Relaxed surfaces of V5O9 (P-1)

Miller indices refer to the conventional cell with roughly a = 5.1 Å, b = 6.2 Å, c = 9.9 Å, alpha = 84.3°, beta = 83.2°, gamma = 77.5°. A slab's termination, or an adsorbate's site, needn't be the most stable one. Unless it was free, the lattice is the bulk crystal's, which may come from another functional.

A (001) slab (36 O and 20 V atoms, net moment 28 μB), relaxed in r2SCAN with the first 28 atoms held:
56
Lattice="5.1222 0 0 1.3392 6.0392 0 0 0 33.176" pbc="T T F"
O 3.418 3.047 11.94
V 3.592 4.925 12.3
O 0.63 1.861 12.614
O 3.112 0.461 13.172
V 4 2.207 13.487
O 2.192 5.254 13.735
O 4.504 4.002 14.109
V 1.554 1.069 14.267
O 2.427 2.573 14.668
V 5.493 5.572 14.724
O 4.903 1.242 14.941
V 3.009 4.284 15.403
O 3.805 5.983 15.587
O 1.298 4.705 16.121
O 3.522 3.569 17.055
O 1.014 2.291 17.589
V 1.811 3.989 17.773
O 3.7 0.993 18.235
V 4.448 2.702 18.452
O 2.392 5.701 18.508
V 1.926 1.166 18.909
O 5.438 4.272 19.067
O 2.627 3.02 19.441
V 4.602 0.028 19.689
O 5.49 1.774 20.004
O 2.851 0.374 20.562
V 1.227 3.349 20.876
O 1.401 5.227 21.236
O 2.565 2.858 7.275
O 5.093 1.674 7.756
V 0.994 3.109 8.222
O 2.588 0.268 8.45
V 3.359 2.016 8.574
O 1.233 4.894 8.654
V 0.828 0.381 9.152
O 4.401 3.486 9.327
O 1.611 2.258 9.74
V 4.807 5.312 9.867
O 4.393 1.022 10.188
O 3.032 5.607 10.76
V 5.159 2.619 11.116
O 5.366 4.503 11.466
O 4.576 3.771 21.71
V 4.783 5.655 22.06
O 1.788 2.667 22.416
O 4.209 1.213 22.988
V 5.134 2.962 23.309
O 3.209 6.016 23.436
O 5.54 4.788 23.849
V 2.653 1.854 24.024
O 3.586 3.38 24.522
V 0.121 0.219 24.602
O 0.892 1.967 24.726
V 3.826 5.165 24.954
O 3.509 0.56 25.42
O 2.255 5.415 25.901

A (011) slab (36 O and 20 V atoms, net moment 28 μB), relaxed in r2SCAN with the first 26 atoms held:
56
Lattice="5.1222 0 0 0.1792 11.1166 0 0 0 25.9111" pbc="T T F"
V 0.55 2.517 10.674
O 2.985 8.27 10.677
V 2.169 10.198 10.735
O 4.631 4.323 10.751
O 3.984 1.953 11.447
V 1.585 7.165 11.65
O 0.674 9.195 11.6
O 2.148 5.48 11.717
V 3.073 3.65 11.808
O 1.299 3.14 12.28
V 0.397 4.877 12.437
O 4.936 6.638 12.439
O 2.751 10.368 12.59
O 3.945 4.013 13.321
O 1.76 7.743 13.472
V 1.177 9.503 13.474
O 0.096 0.125 13.631
V 3.623 10.731 14.103
O 4.548 8.9 14.195
O 0.9 5.186 14.311
V 5.111 7.216 14.261
O 2.533 1.311 14.464
V 0.844 0.748 15.237
V 4.527 4.183 15.176
O 3.711 6.111 15.234
O 2.066 10.057 15.16
O 1.304 7.406 7.403
O 5.042 4.954 7.837
O 3.993 8.333 8.24
V 4.921 6.613 8.302
V 2.268 7.817 8.734
O 3.149 6.065 8.927
O 4.517 2.371 8.997
V 3.729 4.299 9.038
O 1.363 9.54 9.164
V 3.307 1.383 9.888
O 2.316 3.253 9.89
O 0.699 7.143 9.853
V 4.782 8.97 9.922
O 3.86 10.71 9.957
O 1.525 0.927 10.428
O 4.992 2.337 15.483
O 4.201 0.012 16.021
V 3.21 1.881 16.023
O 2.837 3.671 15.954
V 1.914 5.411 15.99
O 0.875 7.237 16.058
O 0.211 4.841 16.747
O 1.999 0.893 16.915
V 2.967 10.082 16.873
O 3.547 8.316 16.984
V 4.428 6.564 17.177
V 1.775 7.768 17.609
O 2.703 6.048 17.671
O 1.654 9.427 18.074
O 0.27 6.975 18.509

A (100) slab (54 O and 30 V atoms, net moment 42 μB), relaxed in r2SCAN:
84
Lattice="6.1859 0 0 0.9784 9.8231 0 0 0 29.8279" pbc="T T F"
O 5.792 2.905 7.256
V 1.252 3.523 7.822
O 3.027 3.61 7.851
O 0.994 9.814 8.097
V 4.805 4.343 8.194
O 4.327 6.057 8.394
O 0.521 4.84 8.734
V 5.637 1.366 8.784
O 2.077 7.507 8.94
O 3.738 1.063 8.995
O 1.111 2.357 9.296
V 3.747 7.277 9.556
V 3.068 2.616 9.744
O 4.861 3.339 9.775
O 5.428 8.146 9.931
V 1.162 8.713 9.857
O 5.628 0.575 10.511
V 0.452 3.925 10.539
O 3.055 9.176 10.51
O 2.35 4.123 10.737
V 3.742 0.265 10.861
O 6.072 5.444 11.271
O 3.629 6.779 11.296
O 3.187 1.852 11.531
O 1.13 7.924 11.632
V 5.55 7.173 11.697
O 0.648 3.032 12.31
V 2.793 8.293 12.287
V 2.652 3.572 12.522
O 4.737 8.816 12.473
O 4.288 4.028 13.006
O 1.229 0.186 13.237
V 6.078 4.795 13.181
O 1.769 5.004 13.534
O 5.514 6.494 13.56
V 0.636 1.738 13.856
O 4.961 1.419 14.105
O 2.987 7.744 14.089
O 2.364 2.647 14.274
V 4.811 7.978 14.514
V 4.238 3.016 14.744
O 6.12 3.665 14.78
O 6.589 8.631 15.048
V 2.285 9.279 15.084
V 1.712 4.318 15.314
O 4.159 9.649 15.554
O 0.584 1.053 15.723
O 3.536 4.551 15.739
V 4.909 0.735 15.972
O 1.009 5.801 16.268
O 4.754 7.291 16.294
O 4.315 2.286 16.591
V 6.631 7.501 16.647
O 2.235 8.268 16.821
V 3.871 8.724 17.306
O 1.786 3.48 17.355
V 3.73 4.002 17.541
O 5.875 9.264 17.518
V 0.973 5.122 18.131
O 5.393 4.372 18.196
O 2.358 0.62 18.297
O 2.894 5.516 18.532
O 6.636 6.851 18.557
V 1.803 2.207 18.966
O 4.173 8.172 19.091
O 6.102 1.898 19.317
O 3.468 3.12 19.318
V 6.071 8.37 19.289
O 1.095 4.15 19.897
V 5.361 3.582 19.97
O 1.662 8.957 20.053
V 3.455 9.679 20.084
V 2.776 5.019 20.272
O 4.434 0.115 20.531
O 1.807 1.41 20.833
O 4.446 4.788 20.888
V 6.094 1.106 21.044
O 6.002 7.455 21.094
O 2.196 6.239 21.434
V 1.718 7.952 21.634
O 5.529 2.481 21.73
O 3.496 8.686 21.976
V 5.271 8.772 22.006
O 6.917 9.39 22.572

A (10-1) slab (54 O and 30 V atoms, net moment 42 μB), relaxed in r2SCAN with the first 28 atoms held:
84
Lattice="6.1859 0 0 2.0873 11.4549 0 0 0 25.7862" pbc="T T F"
O 4.378 8.06 11.547
O 4.558 1.513 11.562
O 1.901 9.448 11.556
V 7.34 11.256 11.729
O 2.083 2.991 11.769
V 1.511 4.962 11.823
V 4.965 6.308 11.849
V 3.732 9.821 11.751
O 5.735 4.36 11.86
O 0.964 0.326 11.981
V 2.688 1.329 11.951
O 5.479 10.673 11.965
O 3.168 5.578 12.064
O 6.795 6.679 12.103
O 3.696 9.99 13.683
O 7.324 11.091 13.722
V 5.716 3.885 13.835
O 1.254 4.888 13.805
O 5.012 5.996 13.822
O 2.669 0.855 13.927
V 5.526 10.361 13.937
V 0.707 0.253 13.963
O 6.32 2.223 14.017
V 6.76 6.848 14.035
V 3.151 5.413 14.058
O 3.845 3.701 14.224
O 2.404 7.221 14.23
O 6.113 8.61 14.239
O 7.224 7.266 6.68
O 5.152 10.059 7.061
O 0.882 0.462 7.436
O 3.136 5.303 7.402
V 6.11 8.497 7.381
O 4.631 1.854 7.618
V 2.632 7.111 7.563
O 4.44 7.635 7.608
V 6.47 2.26 7.702
V 3.784 3.736 7.715
O 2.113 9.272 7.729
O 1.988 2.909 7.777
O 5.663 4.099 7.879
V 3.61 10.404 7.864
O 6.209 8.448 9.231
O 2.55 7.357 9.399
V 4.572 1.274 9.569
O 6.294 2.267 9.588
O 3.839 3.451 9.574
V 4.448 7.704 9.626
O 3.704 9.707 9.638
V 1.72 9.114 9.683
O 7.269 11.073 9.739
V 2 2.8 9.802
V 5.675 4.244 9.788
O 2.72 1.084 9.936
O 1.305 4.633 9.966
O 5.014 5.997 9.984
O 0.913 0.581 15.82
O 5.477 10.672 15.802
O 5.684 4.13 15.85
V 2.729 0.971 15.998
V 6.404 2.415 15.984
O 3.223 5.596 16.048
O 6.787 6.962 16.148
V 2.585 7.555 16.103
O 4.565 1.763 16.212
O 2.11 2.947 16.198
V 3.832 3.94 16.217
V 6.043 8.965 16.16
O 1.755 9.312 16.387
O 4.282 8.221 16.555
O 2.741 1.116 17.907
V 6.881 6.266 17.922
O 6.416 2.305 18.009
V 4.619 1.478 18.072
V 1.934 2.954 18.084
O 2.192 7.397 18.057
O 3.773 3.36 18.168
O 6.051 9.034 18.178
V 7.86 9.558 18.223
O 1.335 4.752 18.35
V 4.381 8.172 18.405
O 7.355 11.366 18.384
O 5.339 6.61 18.725
O 3.267 9.403 19.106

A (1-12) slab (72 O and 40 V atoms, net moment 56 μB), relaxed in r2SCAN with the first 48 atoms held:
112
Lattice="8.8443 0 0 2.7162 11.8775 0 0 0 26.0319" pbc="T T F"
O 3.074 1.421 10.904
O 8.968 7.568 10.912
V 10.672 8.606 10.943
O 2.625 6.745 11.113
V 7.51 1.812 11.151
V 7.127 6.928 11.284
O 8.409 0.05 11.426
O 5.916 0.722 11.437
V 1.36 0.824 11.388
V 9.691 5.81 11.531
V 4.252 0.107 11.622
O 8.027 5.194 11.717
O 5.534 5.867 11.727
V 3.739 5.093 11.766
V 9.532 10.866 11.87
V 6.433 4.105 12.002
O 5.19 11.049 12.04
O 2.025 4.496 12.249
V 5.987 9.188 12.21
O 7.69 10.226 12.241
O 4.691 3.557 12.471
O 10.575 9.324 12.566
O 7.396 2.676 12.808
O 6.979 7.627 12.995
O 4.578 8.181 13.037
O 1.444 1.254 13.224
O 9.826 6.483 13.466
O 4.149 0.373 13.561
O 3.866 5.581 13.791
V 5.569 6.619 13.822
O 9.532 11.312 13.783
O 6.367 4.759 13.991
V 5.124 11.702 14.03
V 2.025 4.941 14.162
O 6.023 9.94 14.305
O 3.53 10.613 14.315
V 7.818 10.714 14.266
V 4.589 3.823 14.41
V 10.71 9.998 14.501
V 7.481 3.106 14.644
O 2.925 3.207 14.595
O 9.276 3.88 14.606
V 4.43 8.879 14.748
V 1.331 2.118 14.881
O 8.932 9.062 14.919
O 5.767 2.509 15.127
V 9.729 7.201 15.089
O 2.588 8.239 15.12
O 6.524 11.711 7.402
O 2.776 5.137 7.568
O 8.173 2.972 7.738
O 5.454 4.166 7.725
O 2.413 10.381 7.712
O 7.563 8.668 8.14
O 5.133 9.564 8.153
O 2.354 2.533 8.309
V 3.891 3.773 8.329
V 6.721 10.318 8.322
O 4.177 7.26 8.4
V 3.327 9.015 8.372
V 6.498 2.767 8.529
O 4.835 2.012 8.661
O 10.6 7.843 8.738
V 9.31 2.168 8.85
V 5.895 7.771 8.788
V 3.208 1.004 8.951
V 2.612 6.099 8.961
V 8.78 7.183 8.986
O 7.563 1.14 9.24
O 1.215 0.41 9.25
O 7.049 6.427 9.364
V 11.136 11.182 9.379
O 9.725 5.58 9.553
O 6.795 11.195 9.812
O 3.639 4.716 9.873
O 3.252 9.547 10.109
O 9.686 10.152 10.147
O 6.631 3.284 10.29
O 6.029 8.407 10.566
O 9.295 2.438 10.657
O 8.389 1.492 15.374
O 5.528 7.4 15.466
O 2.209 0.646 15.742
O 1.87 5.655 15.885
O 8.305 6.26 15.923
O 4.762 4.612 16.22
O 7.917 11.092 16.159
O 10.676 10.228 16.478
V 9.265 4.626 16.653
O 4.508 9.38 16.667
O 1.277 2.79 16.792
O 7.625 3.52 16.782
V 2.777 8.625 17.046
V 5.633 2.926 17.081
V 8.945 9.708 17.071
V 8.375 1.762 17.182
V 5.661 8.037 17.244
O 9.8 7.964 17.294
O 4.005 1.918 17.371
V 2.343 1.163 17.503
O 7.38 8.547 17.632
V 4.949 0.157 17.703
O 6.487 1.397 17.723
V 4.836 5.489 17.71
V 8.23 6.792 17.66
O 6.424 6.244 17.879
O 3.993 7.139 17.892
O 0.667 0.958 18.294
O 9.143 5.427 18.32
O 6.102 11.641 18.307
O 8.78 10.67 18.464
O 5.033 4.096 18.63

A (102) slab (54 O and 30 V atoms, net moment 42 μB), relaxed in r2SCAN:
84
Lattice="6.1859 0 0 -1.2395 13.3076 0 0 0 25.7037" pbc="T T F"
O 5.087 10.223 6.738
O 0.144 5.201 7.274
O 4.524 2.919 7.594
V 0.149 3.615 7.957
O 0.351 1.522 8.186
V -0.564 9.763 8.152
V 4.761 1.242 8.257
O 1.186 9.812 8.335
O 3.025 12.896 8.36
O 1.962 3.332 8.592
O 3.77 5.569 8.7
O -0.569 8.01 8.669
V -0.55 5.953 8.869
V 3.67 3.766 9.411
V 1.701 1.703 9.486
V 1.391 8.399 9.485
O 5.602 4.086 9.566
O 3.665 1.685 9.705
O 1.184 6.422 9.723
O 4.841 10.344 9.674
O 0.604 13.137 9.77
O 3.1 8.147 9.926
V 2.418 12.799 10.169
V 3.047 6.198 10.331
V 4.837 8.569 10.58
O 4.936 6.593 10.806
O 2.407 11.07 10.925
O 1.065 1.973 11.038
O 3.104 4.333 11.018
O 0.523 8.49 11.099
O 4.215 12.939 11.068
V 4.246 11.001 11.4
V -0.05 13.248 11.602
V 0.473 6.639 11.743
O -0.137 11.427 12.019
O 2.325 6.517 12.113
O 1.822 13.268 12.121
O 4.249 9.276 12.191
O 4.786 2.186 12.543
O 0.526 4.639 12.476
V 0.436 2.648 12.757
V 1.566 11.356 12.777
V 4.848 0.214 12.947
V 2.478 4.813 12.926
O 0.497 0.676 13.161
O 3.518 11.531 13.228
O -0.205 6.893 13.513
O 2.222 2.901 13.582
O 1.72 9.652 13.591
O 4.181 4.743 13.685
V 3.571 9.53 13.961
V 4.094 2.921 14.102
V -0.202 5.169 14.304
O -0.171 3.23 14.635
O 3.521 7.679 14.605
O 4.218 0.889 14.666
O 0.94 11.837 14.685
O 1.637 5.099 14.778
O -0.892 9.577 14.898
V 5.392 7.601 15.124
V 0.997 9.972 15.372
V 1.626 3.37 15.535
O 0.944 8.022 15.778
O 3.44 3.033 15.933
O 1.618 1.177 15.998
O 5.389 5.825 16.03
O 2.86 9.748 15.981
O 4.627 12.083 16.138
V 3.583 1.159 16.218
V 2.653 7.771 16.219
V 0.374 12.403 16.293
V 4.594 10.217 16.835
O 4.613 8.16 17.035
O 0.274 10.601 17.004
O 2.082 12.838 17.112
O 1.019 3.274 17.344
V 0.523 1.62 17.447
O 2.858 6.357 17.369
O 4.933 1.34 17.518
V 4.608 6.407 17.552
V 3.895 12.554 17.746
O -0.48 13.25 18.109
O 3.9 10.969 18.43
O 5.143 5.946 18.965

A (122) slab (90 O and 50 V atoms, net moment 70 μB), relaxed in r2SCAN:
140
Lattice="10.7598 0 0 -2.8232 10.7536 0 0 0 27.4929" pbc="T T F"
O 5.894 2.75 6.969
O 8.653 4.677 7.094
V 7.367 3.467 7.639
O -1.428 7.41 7.554
V 7.825 6.198 7.953
O 6.803 7.653 7.95
O -0.767 10.1 8.007
O 7.168 10.083 8.005
O 3.225 2.581 8.108
V 4.763 3.718 8.078
O 6.377 4.902 8.115
V -2.215 9.011 8.091
O 4.362 10.365 8.433
V 1.871 3.952 8.501
O 3.525 5.04 8.458
O 0.583 5.427 8.679
O 4.075 8.031 8.738
V 5.712 9.125 8.685
O 0.346 2.837 8.76
V -1.002 4.273 8.997
O 8.229 2.922 9.082
V -0.342 6.958 9.183
V 2.931 9.567 9.196
O 4.446 0.256 9.325
O 1.176 8.456 9.281
O 8.745 5.876 9.472
V 0.035 10.05 9.579
O -1.569 8.612 9.793
V 3.54 1.846 9.906
O 4.918 3.253 9.876
O 1.968 0.967 10.147
O 2.326 3.542 10.337
O 5.39 6.058 10.258
O 5.922 8.902 10.408
V 0.613 2.242 10.549
V 3.665 5.028 10.468
V 4.419 7.572 10.497
O 9.798 1.222 10.751
O 2.793 6.572 10.825
O 3.149 9.153 10.896
V 8.421 2.602 10.978
O -0.716 3.755 10.985
O -0.042 6.941 11.18
V 1.544 8.076 11.325
O 6.842 1.631 11.354
O 0.154 9.492 11.399
O 7.193 4.184 11.48
V -1.426 8.45 11.72
O 4.074 1.76 11.767
V 5.582 3.064 11.793
V 6.311 5.667 11.881
O 7.639 7.204 12.001
O 4.604 4.635 12.073
O 8.077 9.763 12.118
O 5.033 7.464 12.394
V 6.414 8.852 12.385
V 10.095 0.655 12.548
O 0.723 2.084 12.506
O 1.184 4.861 12.82
O 5.608 10.46 12.754
O 8.871 2.304 12.897
V -0.529 3.836 12.983
V 7.163 1.084 13.145
V 0.227 6.419 13.094
O 1.699 7.769 13.085
O 5.548 0.053 13.354
O 9.347 5.343 13.369
V 4.143 1.433 13.538
O -1.067 7.871 13.454
O 5.797 2.582 13.646
O 6.484 5.744 13.847
O 2.587 0.455 14.039
V 8.137 6.893 13.955
O 2.933 2.983 14.124
O 6.732 8.272 14.139
V 5.117 7.242 14.348
O 10.581 0.557 14.408
V 1.294 1.907 14.399
V 2.049 4.49 14.51
O 3.409 6.022 14.596
O 0.336 3.465 14.673
O 3.849 8.619 14.739
V 2.185 7.671 14.945
O 0.797 6.242 14.987
O 7.247 0.862 15.099
V 3.044 10.227 15.108
O 7.676 3.69 15.42
O 1.38 9.316 15.374
O 4.641 1.122 15.492
V 5.969 2.658 15.612
V 6.698 5.261 15.7
O 8.206 6.565 15.726
V 0.123 10.63 15.773
O 5.087 4.142 16.013
O 5.438 6.694 16.139
O -1.457 9.587 16.094
V -0.023 0.25 16.168
O 1.563 1.385 16.313
O 2.236 4.571 16.508
V 3.859 5.724 16.515
O 6.308 9.927 16.597
O 9.487 1.753 16.668
O 2.482 7.104 16.742
V 0.907 6.083 16.944
V 7.862 0.753 16.996
V 8.616 3.298 17.025
O 3.535 10.178 17.085
O 6.891 2.267 17.234
O -0.806 4.784 17.156
O -0.447 7.359 17.346
O 7.362 5.073 17.617
V 8.74 6.48 17.587
O 0.266 10.467 17.7
V -1.338 9.029 17.914
O 3.535 2.449 18.021
O 7.834 8.069 18.168
O -2.478 10.623 18.212
V 1.863 1.368 18.31
V 6.526 9.512 18.297
O 4.051 5.404 18.411
V 2.522 4.053 18.496
O 1.175 5.488 18.733
O 8.205 0.294 18.755
O 0.937 2.899 18.814
V 3.745 9.955 18.808
O 8.755 3.286 19.035
V -0.35 4.373 18.992
O 5.095 8.715 19.06
O 5.903 3.424 19.378
V 7.517 4.607 19.415
O 9.055 5.745 19.385
V 0.912 10.069 19.402
O 5.477 0.673 19.543
V 4.455 2.127 19.539
O -0.536 8.979 19.485
O 2.289 8.996 19.488
O 2.948 0.915 19.939
V 4.913 4.859 19.854
O 3.627 3.648 20.399
O 6.386 5.576 20.524

A (21-1) slab (90 O and 50 V atoms, net moment 70 μB), relaxed in r2SCAN with the first 50 atoms held:
140
Lattice="12.166 0 0 -5.917 10.6211 0 0 0 26.503" pbc="T T F"
V 0.337 10.187 11.159
O 2.214 10.283 11.339
O 6.279 3.831 11.472
V 8.328 3.739 11.573
O 2.286 3.946 11.636
V 4.511 3.896 11.643
O -1.918 4.099 11.72
O 4.142 8.266 11.66
O 4.054 2.07 12.02
V -1.882 8.417 11.96
O 0.254 1.911 12.083
O -3.728 8.413 12.143
O 0.072 8.572 12.08
V 2.209 2.067 12.203
O 2.244 6.385 12.443
O 8.35 2.217 12.503
O -1.96 6.537 12.527
V 7.981 6.587 12.519
V 4.165 6.744 12.59
O 6.213 6.652 12.691
O 10.279 0.201 12.824
V -0.011 0.296 13.004
O 6.338 0.297 13.122
V 8.431 0.356 13.085
O 2.063 0.371 13.223
O 8.345 4.779 13.28
V 1.977 4.794 13.418
O 4.071 4.853 13.381
V -1.747 4.854 13.499
O 0.13 4.949 13.679
O -1.722 9.119 13.812
V 0.327 9.027 13.913
O 2.058 2.933 14
V -3.49 9.184 13.984
O 6.451 9.234 13.976
O 2.247 9.386 14.06
V 8.2 3.083 14.3
O 10.154 3.239 14.42
O 4.419 7.199 14.423
O -3.947 7.358 14.36
O 6.355 3.079 14.483
V 6.374 7.354 14.543
O 0.16 1.051 14.783
O 0.349 7.505 14.843
O 8.122 1.203 14.867
V 5.897 1.254 14.86
V 2.081 1.411 14.93
O 4.129 1.318 15.031
O 2.278 5.488 15.164
V 4.154 5.584 15.344
O 6.615 8.435 7.292
O 0.764 5.825 7.366
O 8.084 6.344 7.546
O -2.007 8.491 7.473
V -3.788 8.133 7.636
O 4.146 6.592 7.821
O 6.216 2.336 7.877
V 6.085 6.583 7.889
V 2.362 6.127 8.022
O 8.164 0.398 8.094
O 11.817 0.332 8.464
O 4.445 0.398 8.546
V 9.907 0.391 8.612
V 6.427 0.552 8.587
O 6.349 4.901 8.669
V 0.121 4.642 8.759
O -1.843 5.081 8.942
V 8.421 5.061 8.927
O 2.156 4.653 9.017
O -0.002 2.946 9.082
V -1.62 9.172 9.067
O -3.788 9.152 9.15
V 6.499 9.3 9.218
V 6.201 3.22 9.322
O 4.18 9.282 9.306
O 0.219 9.392 9.336
O 2.242 7.129 9.562
O 6.039 7.482 9.581
O 8.107 3.351 9.685
O 4.395 3.127 9.84
V 4.171 7.375 9.832
O 10.125 1.206 10.184
V 3.835 1.31 10.193
O 6.219 1.299 10.238
V -0.013 1.468 10.153
O -1.696 7.567 10.207
O 2.087 1.405 10.285
O 0.17 5.476 10.416
V 2.024 5.621 10.739
V -1.693 5.768 10.703
O 8.428 5.675 10.754
O 4.116 5.716 10.882
O -1.712 10.11 10.898
O 6.102 10.216 10.975
V 4.066 10.071 11.138
V 0.425 5.7 15.365
O -1.61 5.555 15.528
O 6.204 5.661 15.605
O 0.376 10.055 15.621
O -3.937 10.096 15.749
V 6.184 10.003 15.8
V 2.467 10.15 15.764
O 4.322 10.295 16.087
O 8.321 3.745 16.218
V 6.573 3.84 16.309
O 0.283 3.944 16.319
O 4.19 3.851 16.265
O 6.187 8.204 16.296
V -1.745 3.682 16.35
O 6.014 2.023 16.663
V 0.321 8.396 16.671
O 2.302 1.799 16.818
O -1.547 8.289 16.922
O 2.249 8.642 16.941
V 4.208 1.93 17.181
O 4.272 6.379 17.167
O 0.312 6.489 17.197
V -2.008 6.471 17.285
O 10.411 2.203 17.421
V 6.112 6.599 17.436
O 8.28 6.619 17.353
O 8.253 0.497 17.486
O 0.086 0.069 17.561
V 1.987 0.089 17.576
V 10.287 0.508 17.744
O 4.059 0.249 17.834
V 3.982 4.597 17.916
V 0.501 4.759 17.891
O -1.408 4.818 18.039
O 5.963 4.752 17.957
O 2.245 4.752 18.409
V 2.13 9.644 18.481
O 4.193 2.814 18.626
V -1.593 9.188 18.614
O 0.346 9.179 18.682
V -3.887 7.638 18.867
O 6.499 7.28 19.03
O -3.592 9.427 18.957
O 3.727 9.946 19.137
O -2.123 7.336 19.211

A (121) slab (72 O and 40 V atoms, net moment 56 μB), relaxed in r2SCAN with the first 48 atoms held:
112
Lattice="10.5737 0 0 -3.7624 10.0806 0 0 0 26.2294" pbc="T T F"
O 2.971 0.307 10.977
O 5.456 3.702 11.049
O 7.857 6.899 11.043
V 6.721 5.532 11.094
V -1.591 8.61 11.177
V 1.511 1.5 11.437
V 3.68 4.529 11.436
O 4.847 6.267 11.367
O -3.23 9.739 11.366
O 2.395 3.168 11.468
O 2.345 5.794 11.924
O -0.108 2.695 12.026
V 1.06 4.433 11.956
V 3.228 7.462 11.956
O 4.207 9.304 12.027
V 6.33 0.352 12.215
O 7.456 2.063 12.349
V 8.592 3.43 12.299
O -0.717 5.26 12.343
O 1.768 8.655 12.415
O 7.121 4.711 12.782
O 5.03 1.537 12.947
V 5.968 3.263 12.895
O -1.441 8.536 12.954
O 1.552 1.153 13.282
O 4.261 4.235 13.276
V -3.148 9.508 13.335
O 6.273 8.06 13.448
O 1.052 4.116 13.814
O 9.7 0.627 13.88
O 3.536 7.511 13.886
V 4.802 9.341 13.931
V 0.252 2.338 14.014
O 9.186 3.467 14.202
O 2.928 10.076 14.204
V -0.408 5.309 14.274
O 0.475 6.977 14.305
V 1.76 8.338 14.273
V 5.071 1.19 14.793
V -0.86 8.242 14.793
O 0.425 9.603 14.761
O 6.05 3.032 14.864
O -2.027 6.504 14.862
V 4.41 4.161 15.052
V 6.672 7.238 15.136
O 5.537 5.872 15.186
O -2.636 9.069 15.18
O 3.611 2.383 15.252
O 1.107 3.76 7.348
O 2.209 1.13 7.462
O 10.032 0.712 7.755
V 0.692 2.039 7.856
O 1.084 6.486 7.967
O 7.382 0.062 8.245
O -1.077 3.112 8.298
V 0.33 5.012 8.335
O 0.569 9.492 8.431
V 8.456 1.779 8.499
O 6.705 2.451 8.495
O -1.254 5.996 8.515
V 5.667 0.732 8.729
V -0.291 7.72 8.685
V 2.948 0.588 8.997
O 4.274 2.01 8.978
V 5.318 3.646 9.146
O 6.149 5.38 9.209
O -1.935 8.983 9.164
O 5.639 8.3 9.358
O 3.728 4.829 9.534
V 4.619 6.548 9.471
V 6.727 9.758 9.451
O 1.118 1.52 9.578
O 9.009 0.882 10.033
O 3.196 7.744 10.044
V 4.102 9.413 9.956
O 0.506 4.752 10.061
O 6.157 0.365 10.417
V -1.227 5.687 10.468
O -0.242 7.465 10.486
O 8.198 4.247 10.609
O 5.196 8.523 15.62
O 3.062 5.306 15.743
O 0.425 2.326 15.812
V 4.047 7.084 15.762
O 8.147 1.808 16.197
O -0.377 5.027 16.186
O 2.313 8.019 16.169
V 9.291 3.358 16.273
O 5.464 1.17 16.651
O -0.908 7.942 16.695
V 6.666 3.012 16.778
V -1.8 6.223 16.758
O 7.755 4.47 16.871
O 7.245 7.391 17.02
O 4.754 3.788 17.065
V -2.499 9.125 17.084
V 3.634 2.103 17.232
O 2.308 0.68 17.252
V 0.915 1.958 17.501
V 3.111 5.051 17.545
O 10.451 0.239 17.734
V 8.699 0.911 17.73
O 4.074 6.775 17.714
O 2.25 3.279 17.798
V 2.489 7.759 17.894
O 3.897 9.659 17.932
O -0.799 2.628 17.985
O 1.736 6.285 18.263
V 5.891 0.651 18.373
O 7.124 1.979 18.475
O 4.374 1.56 18.768
O 1.713 9.011 18.882

A (12-1) slab (72 O and 40 V atoms, net moment 56 μB), relaxed in r2SCAN with the first 46 atoms held:
112
Lattice="10.7598 0 0 -4.7813 10.6165 0 0 0 26.7372" pbc="T T F"
V 7.272 6.105 11.283
O 1.262 1.608 11.422
O 9.406 2.054 11.516
V 4.418 7.042 11.494
V 1.404 7.535 11.489
V -1.501 8.322 11.606
O 6.338 2.797 11.827
O 3.497 3.402 11.826
O 0.9 4.15 11.864
O 8.225 4.824 12.226
O 5.628 5.572 12.265
O 2.787 6.178 12.263
V -0.133 0.652 12.484
V 7.721 1.439 12.601
V 4.707 1.933 12.596
O -0.282 6.921 12.574
O -2.897 7.367 12.668
V 1.853 2.87 12.807
O 4.54 8.087 12.935
V 6.511 4.296 13.131
O 1.744 8.451 13.093
O -1.207 9.215 13.24
O 8.974 0.23 13.329
O -4.089 9.866 13.409
O 6.093 0.881 13.497
O 3.142 1.645 13.644
V -1.625 5.8 13.606
O 0.346 2.009 13.803
V 3.032 7.227 13.93
O 7.783 2.73 14.069
V 0.179 8.163 14.141
V -2.835 8.657 14.136
O 5.167 3.175 14.163
V 5.019 9.444 14.253
O 2.098 3.919 14.474
O -0.742 4.524 14.473
O 7.42 5.272 14.511
O 3.986 5.946 14.873
O 1.388 6.694 14.912
O -1.452 7.299 14.91
V 6.387 1.774 15.131
V 3.482 2.561 15.248
V 0.467 3.055 15.243
O 6.239 8.043 15.221
O 3.623 8.488 15.315
V 8.374 3.991 15.454
O 8.208 4.939 7.336
O 5.411 4.549 7.798
O -0.281 6.293 7.866
V 7.067 3.892 8.164
O 4.776 7.504 8.162
O 3.875 10.215 8.629
O 2.631 0.223 8.838
V -1.817 5.827 8.781
O 5.501 0.416 8.887
V 0.72 5.252 8.89
V 5.273 5.954 8.891
O 7.566 2.368 9.065
O -0.06 1.694 9.258
O 1.727 3.825 9.442
V 4.527 8.819 9.409
O 6.993 5.181 9.548
O -0.825 4.479 9.582
V 8.989 1.034 9.743
V -0.662 10.327 9.78
V 1.271 0.358 9.992
V 6.2 1.528 10.112
O 4.055 5.562 10.107
O 1.427 6.257 10.109
O -2.058 6.962 10.171
O 5.862 7.355 10.356
O 3.269 8.2 10.541
O 5.554 10.147 10.473
V 0.032 3.067 10.561
O 0.063 8.77 10.616
O -2.421 9.614 10.913
O 7.494 0.536 10.952
V 2.587 4.674 10.975
O 4.517 0.96 11.062
O 0.368 9.136 15.675
O 7.306 0.482 15.824
V 2.299 5.422 15.762
O -2.609 9.561 15.786
O 4.822 1.326 16.121
O 1.617 1.896 16.196
V 4.854 7.029 16.176
O 5.31 10.566 16.264
O -0.977 2.742 16.381
O 6.944 3.134 16.567
O 3.459 3.839 16.628
O 0.831 4.534 16.63
V -1.315 8.568 16.625
V 3.615 9.738 16.745
V 6.656 9.063 16.994
V 0.766 10.386 16.957
O -2.107 4.915 17.19
O 5.711 5.617 17.155
V 0.359 1.277 17.329
O 3.158 6.271 17.295
O 4.946 8.402 17.48
O -2.681 7.728 17.672
V -0.388 4.142 17.846
V 4.166 4.844 17.847
O -0.615 9.681 17.85
O 2.254 9.873 17.899
V 6.702 4.27 17.956
O -3.77 10.498 18.108
O 0.11 2.593 18.575
V -2.181 6.205 18.573
O 5.166 3.803 18.871
O -0.525 5.547 18.939
O 7.437 5.157 19.401
